Relaxed structures: P63/mmc Tb(0001) on Pm-3n W(111)

4 cells of Tb(0001) on 1 of W(111), with [1-210] along [10-1]; the film is strained by −2.1% and −2.1% in the plane and +1.7% along its normal. The learned potential PET-MAD placed the film on the substrate, for up to three pairs of terminations. DFT then relaxed up to 6 Å on each side of the interface, with the rest of the substrate held and the rest of the film rigid, and the same atoms of each slab alone.

The interface (Tb20W32), relaxed in r2SCAN+rVV10:
52
Lattice="7.1235 0 0 -3.5617 6.1691 0 0 0 38.4" pbc="T T F"
W 0.003 4.116 7.079
W 1.695 0.169 7.66
W 6.131 1.372 7.664
W 2.876 4.621 7.659
W 3.566 2.055 8.241
W 0.84 2.572 8.944
W -1.748 4.155 8.948
W 0.917 5.606 8.942
W 0.004 0.001 9.768
W 2.7 0.521 10.444
W 5.322 2.075 10.447
W 2.663 3.571 10.446
W 0.002 4.113 11.172
W 5.346 0 11.881
W 0.89 1.537 11.881
W 4.45 4.628 11.881
W 3.562 2.055 12.611
W -0.891 2.567 13.348
W 1.786 4.112 13.348
W -0.891 5.659 13.351
W 0.001 -0.001 14.074
W 4.459 0.548 14.801
W 1.809 2.034 14.803
W 4.421 3.586 14.802
W 0.002 4.112 15.446
W -0.827 1.508 16.264
W 2.673 4.699 16.264
W -1.841 6.132 16.262
W 3.564 2.055 17.02
W 1.016 2.805 17.58
W -1.64 3.886 17.578
W 0.627 5.646 17.576
Tb 1.951 0.732 19.478
Tb 5.518 1.316 19.478
Tb 3.224 4.115 19.477
Tb -0.003 4.115 20.179
Tb 0.012 0.009 22.6
Tb 3.627 0.065 22.712
Tb 1.815 3.022 22.713
Tb 5.279 3.108 22.716
Tb 1.79 1.039 25.466
Tb 5.352 1.039 25.466
Tb 0.01 4.123 25.466
Tb 3.571 4.123 25.466
Tb 0.011 0.009 28.372
Tb 3.573 0.009 28.372
Tb -1.77 3.094 28.372
Tb 1.792 3.094 28.372
Tb 1.801 1.032 31.153
Tb 5.363 1.032 31.153
Tb 0.02 4.117 31.153
Tb 3.582 4.117 31.153

The strained slab of P63/mmc Tb(0001) alone (Tb20), relaxed in r2SCAN+rVV10:
20
Lattice="7.1235 0 0 -3.5617 6.1691 0 0 0 25.6" pbc="T T F"
Tb 1.792 1.03 7.11
Tb 5.354 1.025 7.11
Tb 0.013 4.113 7.115
Tb 3.577 4.113 7.111
Tb 0.014 0.008 9.9
Tb 3.571 0.008 9.897
Tb -1.765 3.09 9.897
Tb 1.796 3.097 9.897
Tb 1.798 1.042 12.804
Tb 5.359 1.042 12.804
Tb 0.017 4.126 12.804
Tb 3.578 4.126 12.804
Tb 0.018 0.013 15.71
Tb 3.58 0.013 15.71
Tb -1.763 3.097 15.71
Tb 1.799 3.097 15.71
Tb 1.808 1.035 18.49
Tb 5.37 1.035 18.49
Tb 0.028 4.12 18.49
Tb 3.589 4.12 18.49

The interface (Tb20W32), relaxed in r2SCAN+rVV10:
52
Lattice="7.1235 0 0 -3.5617 6.1691 0 0 0 38.4" pbc="T T F"
W 1.674 0.272 7.327
W 6.058 1.296 7.326
W 2.984 4.595 7.322
W 3.565 2.057 7.82
W 0.931 5.581 8.547
W 0.815 2.573 8.551
W -1.729 4.174 8.552
W 0.005 0 9.377
W 2.724 0.523 10.041
W 5.309 2.091 10.041
W 2.656 3.55 10.043
W 0.002 4.113 10.743
W 0.887 1.541 11.463
W -2.668 4.627 11.463
W 1.782 6.165 11.463
W 3.562 2.056 12.211
W -0.877 2.57 12.93
W 1.775 4.123 12.932
W -0.895 5.645 12.932
W 3.561 6.168 13.657
W 4.454 0.533 14.386
W 1.799 2.045 14.384
W 4.433 3.586 14.386
W -0.001 4.111 15.072
W -0.873 1.558 15.835
W 2.648 4.635 15.834
W -1.778 6.144 15.829
W 3.562 2.052 16.663
W 0.992 2.699 17.231
W -1.721 3.962 17.229
W 0.726 5.67 17.228
W -3.552 6.166 17.736
Tb 2.084 0.823 19.384
Tb 5.368 1.389 19.374
Tb 3.223 3.948 19.377
Tb -0.008 4.108 19.832
Tb 7.12 0.003 22.255
Tb 3.606 0.038 22.554
Tb 1.775 3.031 22.561
Tb 5.28 3.115 22.553
Tb 1.769 1.036 25.274
Tb 5.331 1.036 25.274
Tb -0.012 4.12 25.274
Tb 3.55 4.12 25.274
Tb 3.552 0.007 28.18
Tb 7.113 0.007 28.18
Tb 1.771 3.091 28.18
Tb 5.332 3.091 28.18
Tb 1.78 1.029 30.961
Tb 5.342 1.029 30.961
Tb -0.001 4.114 30.961
Tb 3.561 4.114 30.961
